Relaxed structures from a DFT study of an N dangling bond (backed by three Ga) near the interface of Al2O3 on Al0.25Ga0.75N(0001)

They can include metastable forms and reference structures, such as a clean host or a free molecule. Learned potentials proposed many of the starting structures, and made any amorphous part.

A periodic cell (Al142Ga112H7N150O158, charge -1), relaxed in HSE06:
569
Lattice="11.037 11.47 0 -11.92 11.47 0 -0.3357 -0.4538 23.5157" pbc="T T T"
N -8.431 12.355 0.02
N 3.046 12.357 0.019
N -6.349 14.651 0.05
N 5.131 14.653 0.049
N 2.527 4.003 0.13
N -0.531 4.796 0.145
N -3.641 5.497 0.079
N 0.797 10.091 0.067
N 2.084 15.47 0.124
N -0.974 16.265 0.117
N -4.082 16.966 0.075
N 0.36 21.559 0.075
N 0.35 1.683 0.246
N 4.707 6.29 0.215
N -4.565 8.596 0.194
N 6.917 8.594 0.194
N -0.089 13.153 0.208
N -3.202 13.869 0.159
N 8.276 13.872 0.168
N 4.263 17.763 0.214
N 1.731 7.083 0.293
N -1.445 7.843 0.335
N -7.538 9.329 0.261
N 3.944 9.33 0.26
N -2.369 10.923 0.333
N 9.109 10.923 0.343
N -5.392 11.636 0.329
N 6.089 11.635 0.33
N 1.286 18.553 0.292
N -1.884 19.317 0.332
Ga -0.946 2.944 0.736
Al -6.766 12.932 0.733
Al 4.73 12.931 0.732
Ga -9.822 13.628 0.695
Ga 1.738 13.65 0.727
Ga -4.582 15.19 0.691
Ga 6.915 15.184 0.695
Ga 1.219 5.246 0.819
Ga -1.908 5.989 0.822
Ga -4.944 6.764 0.786
Ga -8.925 10.634 0.764
Ga 2.562 10.624 0.761
Ga -0.527 11.339 0.811
Ga 10.971 11.419 0.787
Ga -1.45 14.479 0.754
Ga -7.615 15.928 0.774
Ga 3.875 15.936 0.773
Ga 0.775 16.728 0.807
Ga -2.353 17.476 0.809
Ga -5.387 18.236 0.785
Al 3.482 7.573 0.854
Ga 0.349 8.35 0.857
Ga -2.818 9.092 0.903
Ga 8.668 9.107 0.903
Al -5.824 9.839 0.867
Al 5.663 9.838 0.867
Al -3.646 12.189 0.886
Al 7.845 12.193 0.89
Al 3.037 19.048 0.854
Ga -0.092 19.839 0.86
N -0.985 2.984 2.733
N 4.311 4.495 2.736
N -4.964 6.801 2.743
N 6.515 6.8 2.742
N 3.392 7.563 2.742
N -8.933 10.67 2.73
N 2.544 10.67 2.724
N -6.752 12.865 2.681
N 4.721 12.866 2.679
N -9.754 13.647 2.725
N 1.705 13.64 2.704
N -1.411 14.441 2.709
N -4.529 15.197 2.693
N 6.944 15.2 2.698
N 3.865 15.962 2.733
N 2.95 19.031 2.742
N 1.234 5.305 2.773
N -1.876 6.02 2.777
N 0.386 8.309 2.8
N -2.762 9.093 2.821
N 8.715 9.088 2.823
N -5.826 9.892 2.754
N 5.652 9.892 2.755
N -0.536 11.372 2.755
N 10.936 11.353 2.773
N -3.684 12.154 2.765
N 7.791 12.154 2.771
N 0.791 16.771 2.762
N -2.315 17.484 2.767
N -0.055 19.774 2.802
Ga 0.36 1.698 3.311
Ga 2.543 3.969 3.348
Ga -7.621 9.371 3.349
Ga 3.862 9.367 3.35
Al -5.426 11.655 3.34
Al 6.057 11.655 3.34
Al -8.486 12.408 3.339
Al 2.995 12.402 3.338
Ga -6.291 14.664 3.321
Ga 5.191 14.665 3.323
Ga 2.1 15.447 3.346
Ga -0.538 4.743 3.384
Ga -3.654 5.503 3.361
Ga 4.746 6.283 3.354
Al 1.675 7.043 3.379
Ga -1.417 7.807 3.386
Ga -4.534 8.58 3.407
Ga 6.947 8.579 3.407
Ga 0.803 10.116 3.399
Ga -2.322 10.891 3.394
Ga 9.163 10.891 3.393
Ga -0.083 13.169 3.354
Ga -3.193 13.948 3.354
Ga 8.291 13.95 3.355
Ga -0.978 16.219 3.38
Ga -4.095 16.974 3.357
Ga 4.304 17.756 3.354
Al 1.232 18.516 3.376
Ga -1.858 19.279 3.382
Ga 0.355 21.591 3.399
N -5.401 11.649 5.244
N 6.073 11.649 5.245
N 0.308 1.722 5.307
N -2.705 2.476 5.324
N 2.541 3.981 5.308
N -3.673 5.545 5.319
N -6.688 6.314 5.315
N 4.791 6.316 5.315
N 1.661 7.039 5.28
N -1.448 7.841 5.339
N -7.641 9.386 5.303
N 3.835 9.388 5.303
N 0.821 10.129 5.347
N -2.309 10.84 5.349
N -8.515 12.364 5.264
N 2.958 12.368 5.258
N -0.133 13.192 5.315
N -3.141 13.947 5.316
N -6.278 14.685 5.283
N 5.197 14.684 5.284
N 2.098 15.446 5.301
N -0.997 16.176 5.343
N -4.113 17.014 5.315
N 1.22 18.503 5.278
N -1.889 19.307 5.337
N -0.555 4.712 5.352
N -4.494 8.563 5.361
N 6.983 8.562 5.361
N -10.654 10.124 5.352
N 9.164 10.838 5.354
Ga -0.092 -0.075 5.949
Ga 2.087 2.191 5.933
Al -0.975 2.955 5.936
Ga -4.067 3.733 5.918
Ga 4.315 4.507 5.89
Ga 1.219 5.254 5.95
Ga -1.877 6.026 5.922
Al -4.952 6.806 5.911
Al 6.526 6.807 5.91
Ga -8.053 7.582 5.914
Ga 3.426 7.582 5.915
Ga 0.344 8.328 5.937
Al -2.748 9.086 5.931
Al 8.731 9.087 5.93
Ga -5.851 9.869 5.912
Ga 5.628 9.869 5.913
Al -8.931 10.632 5.924
Al 2.547 10.632 5.924
Ga -3.638 12.151 5.924
Ga 7.841 12.15 5.923
Ga -6.749 12.899 5.899
Ga 4.73 12.899 5.9
Ga 1.651 13.662 5.944
Al -1.42 14.428 5.945
Ga -4.51 15.204 5.915
Ga 3.874 15.976 5.891
Ga 0.777 16.724 5.949
Ga -2.32 17.497 5.92
Ga -0.098 19.799 5.935
Ga -0.534 11.39 5.962
N 4.27 4.497 7.835
N -4.948 6.809 7.801
N 6.532 6.808 7.8
N -2.727 9.101 7.83
N 8.751 9.098 7.83
N -8.912 10.607 7.827
N 2.565 10.609 7.827
N 3.826 15.967 7.834
N -0.059 -0.05 7.918
N 2.057 2.229 7.922
N -0.981 2.906 7.857
N -4.044 3.703 7.874
N 1.25 5.229 7.931
N -1.863 6.014 7.867
N -8.047 7.623 7.87
N 3.431 7.624 7.871
N 0.347 8.318 7.888
N -5.894 9.878 7.862
N 5.583 9.877 7.863
N -0.5 11.421 7.921
N -3.636 12.177 7.885
N 7.84 12.176 7.887
N -6.76 12.917 7.854
N 4.716 12.917 7.854
N 1.615 13.698 7.924
N -1.422 14.376 7.858
N -4.483 15.171 7.871
N 0.809 16.696 7.928
N -2.303 17.482 7.864
N -0.095 19.785 7.887
Ga -6.722 6.299 8.414
Ga 4.757 6.299 8.413
Ga -4.519 8.62 8.437
Ga 6.96 8.62 8.437
Ga -6.294 14.706 8.436
Ga 5.184 14.706 8.438
Al 0.329 1.69 8.535
Al -2.73 2.45 8.455
Al 2.571 3.97 8.474
Ga -0.573 4.718 8.5
Ga -3.639 5.524 8.467
Ga 1.679 7.054 8.506
Ga -1.422 7.794 8.504
Al -7.623 9.38 8.466
Al 3.856 9.38 8.467
Ga -10.672 10.097 8.529
Ga 0.808 10.096 8.535
Ga -2.285 10.888 8.498
Ga 9.195 10.887 8.494
Ga -5.42 11.664 8.5
Ga 6.058 11.663 8.5
Ga -8.527 12.394 8.504
Ga 2.953 12.393 8.509
Al -0.112 13.16 8.542
Al -3.172 13.921 8.457
Al 2.13 15.44 8.478
Ga -1.014 16.189 8.502
Ga -4.08 16.994 8.465
Ga 1.236 18.525 8.504
Ga -1.863 19.264 8.502
N -2.702 2.472 10.341
N -6.709 6.279 10.335
N 4.77 6.28 10.334
N -3.142 13.943 10.341
N 2.653 3.981 10.388
N -3.669 5.538 10.418
N -4.54 8.701 10.373
N 6.938 8.7 10.373
N -7.623 9.415 10.364
N 3.855 9.416 10.366
N -2.262 10.885 10.447
N 9.215 10.883 10.445
N -6.316 14.741 10.374
N 5.161 14.741 10.376
N 2.211 15.45 10.39
N -4.109 17.008 10.416
N 0.304 1.683 10.492
N -0.604 4.7 10.475
N 1.695 7.03 10.482
N -1.416 7.761 10.453
N -10.628 10.043 10.498
N 0.852 10.045 10.502
N -5.458 11.678 10.463
N 6.019 11.678 10.464
N -8.552 12.362 10.477
N 2.925 12.363 10.48
N -0.137 13.153 10.494
N -1.044 16.169 10.475
N 1.253 18.499 10.479
N -1.858 19.229 10.451
Ga -4.074 3.716 10.915
Ga 1.234 5.2 10.886
Ga -4.516 15.187 10.914
Ga 0.794 16.671 10.887
Al -1.021 2.933 11.037
Al 4.384 4.562 10.982
Ga -4.975 6.869 10.958
Ga 6.505 6.868 10.957
Ga -7.983 7.599 10.968
Ga 3.497 7.599 10.969
Ga -2.73 9.109 10.998
Ga 8.748 9.108 10.998
Al -5.885 9.91 10.987
Al 5.594 9.91 10.986
Ga -6.797 12.984 11.023
Ga 4.682 12.984 11.026
Al -1.461 14.404 11.04
Al 3.942 16.032 10.986
Ga 2.085 2.23 11.059
Ga 0.341 8.255 11.144
Al -8.926 10.601 11.105
Al 2.554 10.602 11.11
Ga -3.637 12.161 11.053
Ga 7.842 12.16 11.052
Ga 1.643 13.701 11.067
Ga -0.101 19.726 11.141
Ga -1.94 6.012 11.17
Ga -11.978 11.286 11.178
Ga -0.499 11.286 11.182
Ga -2.381 17.481 11.17
H -3.596 12.192 12.592
H 7.879 12.188 12.592
O 1.154 4.99 12.717
O 6.61 7.348 12.722
O -4.874 7.354 12.722
O -6.149 9.913 12.728
O 5.335 9.909 12.728
O -4.584 14.834 12.746
O 6.892 14.835 12.748
O -7.18 16.231 12.748
O 0.721 16.46 12.716
O -7.596 7.483 12.77
O 3.888 7.483 12.77
O -2.404 8.962 12.82
O -7.179 13.489 12.844
O 4.296 13.49 12.845
O 4.295 16.23 12.753
O -2.843 20.425 12.82
O -1.073 2.976 12.865
O -8.889 10.782 12.902
O 2.595 10.786 12.907
O -1.513 14.446 12.865
O 1.881 2.428 12.984
O -2.474 6.116 13.006
O 0.239 7.872 13.046
O -0.237 10.726 12.989
O 1.436 13.899 12.99
O -2.91 17.579 13.006
O -0.201 19.34 13.045
O -0.681 22.192 12.985
Al -3.316 7.651 13.555
Al 5.25 14.849 13.628
Al -6.227 14.85 13.625
Al -3.752 19.113 13.557
Al -2.722 2.849 13.747
Al 0.515 3.559 13.66
Al -6.152 8.3 13.692
Al 5.333 8.295 13.693
Al -3.163 14.315 13.744
Al 0.068 15.038 13.668
Al 4.002 6.042 13.793
Al 0.839 6.37 13.785
Al -7.318 10.741 13.837
Al 4.168 10.735 13.835
Al 3.558 17.514 13.794
Al 0.399 17.839 13.782
Al -0.898 9.191 13.945
Al -1.339 20.659 13.944
Al -8.592 13.629 13.981
Al 2.884 13.627 13.985
Al -10.337 11.147 14.183
Al 1.143 11.149 14.19
O -0.367 5.357 14.594
O 2.418 6.171 14.64
O -3.222 12.746 14.62
O 8.256 12.748 14.619
O -0.8 16.811 14.586
O 1.975 17.637 14.644
O -4.507 8.566 14.75
Al -2.146 5.709 14.796
O 6.977 8.56 14.75
O -6.364 11.869 14.817
O 5.11 11.87 14.816
O -7.762 14.995 14.841
O 3.714 14.988 14.85
Al -2.581 17.17 14.797
O -6.369 6.785 14.91
O 5.113 6.78 14.91
O -7.231 9.309 14.866
O 4.256 9.307 14.867
O -2.455 3.959 15.045
O -1.882 7.607 14.984
O -8.804 12.145 14.981
O 2.668 12.151 14.993
O -2.893 15.42 15.044
O -2.318 19.068 14.986
O 0.452 0.798 15.057
O 0.752 9.643 15.122
O -1.994 10.196 15.111
O 9.487 10.194 15.111
O 0.007 12.264 15.068
O -5.22 14.378 15.081
O 6.257 14.378 15.082
O 0.306 21.112 15.119
Al -1.744 11.917 15.259
Al 9.737 11.917 15.254
O 0.853 3.353 15.391
Al 6.613 12.55 15.435
Al -4.865 12.553 15.436
O 0.406 14.816 15.4
O -3.956 5.853 15.532
O -4.394 17.318 15.528
Al -3.462 9.543 15.834
Al 8.021 9.535 15.838
Al -4.964 7.243 16.006
Al 6.52 7.237 16.006
Al -3.976 4.138 16.18
Al -4.412 15.605 16.181
Al -0.111 4.746 16.325
Al -0.555 16.205 16.326
Al 2.368 6.35 16.413
O -4.195 11.01 16.405
O 7.28 11.003 16.4
Al -7.393 12.22 16.356
Al 4.084 12.22 16.358
Al 1.921 17.815 16.415
Al 0.56 1.933 16.553
Al -7.447 9.028 16.556
Al 4.039 9.028 16.557
Al 0.115 13.395 16.56
Al -7.56 15.329 16.585
Al 3.913 15.322 16.592
O -8.961 8.096 16.72
O 2.524 8.101 16.724
O -1.158 1.293 16.767
O -1.729 5.701 16.812
O 0.749 6.152 16.85
Al 0.994 9.104 16.773
O -1.605 12.756 16.777
O -2.166 17.147 16.8
Al 0.546 20.569 16.768
Al -1.829 7.48 16.907
O 0.302 17.612 16.853
Al -2.273 18.928 16.917
O -3.49 8.176 16.973
O -5.756 12.801 17.035
O 5.723 12.796 17.035
O -3.93 19.633 16.972
O -8.092 13.732 17.126
O 3.384 13.727 17.144
O -6.167 7.945 17.222
O 5.317 7.944 17.222
O -5.981 15.881 17.23
O 5.491 15.881 17.233
O 3.279 5.115 17.278
O -0.669 8.784 17.298
O -7.52 10.658 17.297
O 3.962 10.658 17.3
O 2.827 16.577 17.285
O -1.118 20.242 17.299
O -0.195 3.414 17.541
O -0.638 14.879 17.555
O -2.982 3.708 17.658
O -3.421 15.169 17.665
Al -1.856 2.392 17.944
Al -4.748 11.75 17.931
Al 6.738 11.747 17.928
O -10.396 12.79 17.983
O 1.066 12.788 17.999
Al -2.302 13.851 17.955
O -9.923 9.798 18.352
O 1.567 9.799 18.362
Al -2.401 5.249 18.55
O -3.426 12.571 18.649
O 8.061 12.576 18.63
Al -2.837 16.708 18.561
Al -8.663 13.703 18.802
Al 2.839 13.705 18.829
O -2.203 18.545 18.844
O -1.755 7.144 18.859
Al -6.422 7.587 18.946
Al 5.07 7.585 18.947
Al -1.206 9.195 18.98
Al -1.626 20.715 18.967
O -5.576 10.705 19.089
O 5.911 10.706 19.092
Al -10.388 11.385 19.1
Al 1.078 11.378 19.102
Al -6.033 16.015 19.054
Al 5.447 16.019 19.056
O 2.103 3.595 19.191
O -2.8 10.017 19.22
O 8.688 10.014 19.201
Al -7.398 10.571 19.222
Al 4.091 10.567 19.219
O -0.635 10.913 19.191
O 1.667 15.057 19.219
Al 2.481 16.69 19.248
O -1.074 22.419 19.177
Al 0.27 3.395 19.338
Al 2.928 5.216 19.251
O 4.649 5.921 19.295
O -7.749 8.732 19.258
O 3.742 8.731 19.262
Al -0.161 14.827 19.341
O 4.201 17.391 19.297
O -0.838 4.869 19.449
O 1.684 6.563 19.356
O 1.235 18.029 19.354
O -0.924 2.086 19.477
Al 1.944 8.364 19.53
O -8.516 11.998 19.457
O 2.959 11.992 19.473
O -1.36 13.525 19.482
O -7.139 14.667 19.528
O 4.346 14.667 19.537
O -1.276 16.299 19.505
Al 1.487 19.837 19.532
O -3.951 5.122 19.573
Al -2.075 11.855 19.57
Al 9.408 11.887 19.578
O -4.393 16.581 19.577
Al -0.191 6.574 19.698
Al -4.375 9.604 19.733
Al 7.12 9.607 19.739
Al -0.637 18.041 19.692
O -4.999 8.017 19.814
O 6.489 8.021 19.815
O -0.34 19.891 19.942
O 0.119 8.427 19.963
O -10.312 11.092 20.992
O 1.143 11.12 21.02
O 0.55 3.596 21.197
O 3.048 5.029 21.173
O -7.505 10.525 21.189
O 3.981 10.526 21.194
O -5.218 13.474 21.228
O 6.278 13.5 21.23
O 0.102 14.994 21.223
O 2.599 16.508 21.177
O -9.445 8.571 21.349
O 2.047 8.586 21.348
O -2.641 11.995 21.294
O 8.799 11.993 21.272
O -8.526 13.671 21.427
O 2.96 13.671 21.428
Al -6.712 14.325 21.419
Al 4.784 14.333 21.435
O -6.134 16.149 21.426
O 5.343 16.159 21.426
O -2.543 3.776 21.486
Al -3.892 5.042 21.522
O -0.687 6.279 21.456
O -4.252 9.672 21.503
O 7.249 9.666 21.505
O -2.994 15.233 21.481
Al -4.338 16.513 21.519
O -1.12 17.756 21.455
O -3.477 6.844 21.612
O -6.67 7.559 21.604
O 4.817 7.554 21.604
O -1.465 9.191 21.628
Al 0.47 9.514 21.63
Al -8.754 11.843 21.569
Al 2.739 11.842 21.551
O -3.908 18.31 21.61
O -1.896 20.673 21.629
Al -1.336 15.934 21.712
Al 0.029 21.002 21.653
Al 2.225 3.552 21.77
Al -0.889 4.459 21.768
Al -4.869 7.991 21.764
Al 6.622 7.992 21.765
Al -3.603 13.507 21.779
Al 7.894 13.51 21.795
Al 1.794 15.024 21.756
Al 4.461 5.807 21.865
Al -7.827 8.922 21.91
Al 3.667 8.918 21.909
Al 4.017 17.285 21.863
Al -1.865 7.454 22.024
Al -2.74 10.391 22.03
Al 8.755 10.41 22.043
Al -2.298 18.936 22.021
H -0.431 12.678 22.705
H 1.365 6.645 22.79
H -5.704 11.163 22.821
H 5.79 11.161 22.823
H 0.92 18.13 22.789
